Relaxed surfaces of BaO2Rb2 (R-3m)

Miller indices refer to the conventional cell with roughly a = 3.9 Å, c = 27.9 Å. A slab's termination, or an adsorbate's site, needn't be the most stable one. Unless it was free, the lattice is the bulk crystal's, which may come from another functional.

A (0001) slab (2 Ba, 4 O and 4 Rb atoms), relaxed in r2SCAN+rVV10 with the first 4 atoms held:
10
Lattice="4.003 0 0 -2.0015 3.4667 0 0 0 30.7291" pbc="T T F"
O 0 0 12.402
Rb 2.002 1.156 13.779
Rb 0 2.311 16.95
O 0 0 18.327
Rb 0 0 7.929
O 2.002 1.156 9.328
Ba 0 2.311 10.86
Ba 2.002 1.156 19.869
O 0 2.311 21.401
Rb 0 0 22.8

A (0001) slab (3 Ba, 6 O and 6 Rb atoms), relaxed in r2SCAN+rVV10 with the first 5 atoms held:
15
Lattice="4.003 0 0 -2.0015 3.4667 0 0 0 39.7289" pbc="T T F"
Rb 0 2.311 16.95
O 0 0 18.327
Ba 2.002 1.156 19.864
O 0 2.311 21.402
Rb 0 0 22.779
Rb 0 0 7.929
O 2.002 1.156 9.328
Ba 0 2.311 10.86
O 0 0 12.402
Rb 2.002 1.156 13.779
Rb 2.002 1.156 25.95
O 0 2.311 27.327
Ba 0 0 28.869
O 2.002 1.156 30.401
Rb 0 2.311 31.8
